Relaxed crystal structures

Sr2FeTaO6 (I4/m), relaxed in r2SCAN+U:
{"group": "I4/m", "cell": {"a": 5.594, "c": 8.011}, "sites": [["Sr", "4d", 0, 0.5, 0.25], ["Fe", "2a", 0, 0, 0], ["Ta", "2b", 0, 0, 0.5], ["O", "4e", 0, 0, 0.2525], ["O", "8h", 0.2894, 0.2154, 0]]}

K3FeO2(O2) (C2/c), relaxed in r2SCAN+U:
{"group": "C2/c", "cell": {"a": 14.893, "b": 6.98, "c": 6.861, "beta": 126.67}, "sites": [["K", "4e", 0, 0.6933, 0.25], ["K", "8f", 0.2625, 0.4676, 0.394], ["Fe", "4e", 0, 0.2304, 0.25], ["O", "8f", 0.0498, 0.0481, 0.1083], ["O", "8f", 0.1231, 0.3626, 0.4875]]}

Ca2FeTaO6 (Fm-3m), relaxed in r2SCAN+U:
{"group": "Fm-3m", "cell": {"a": 7.86}, "sites": [["Ca", "8c", 0.25, 0.25, 0.25], ["Fe", "4a", 0, 0, 0], ["Ta", "4b", 0.5, 0.5, 0.5], ["O", "24e", 0.2509, 0, 0]]}
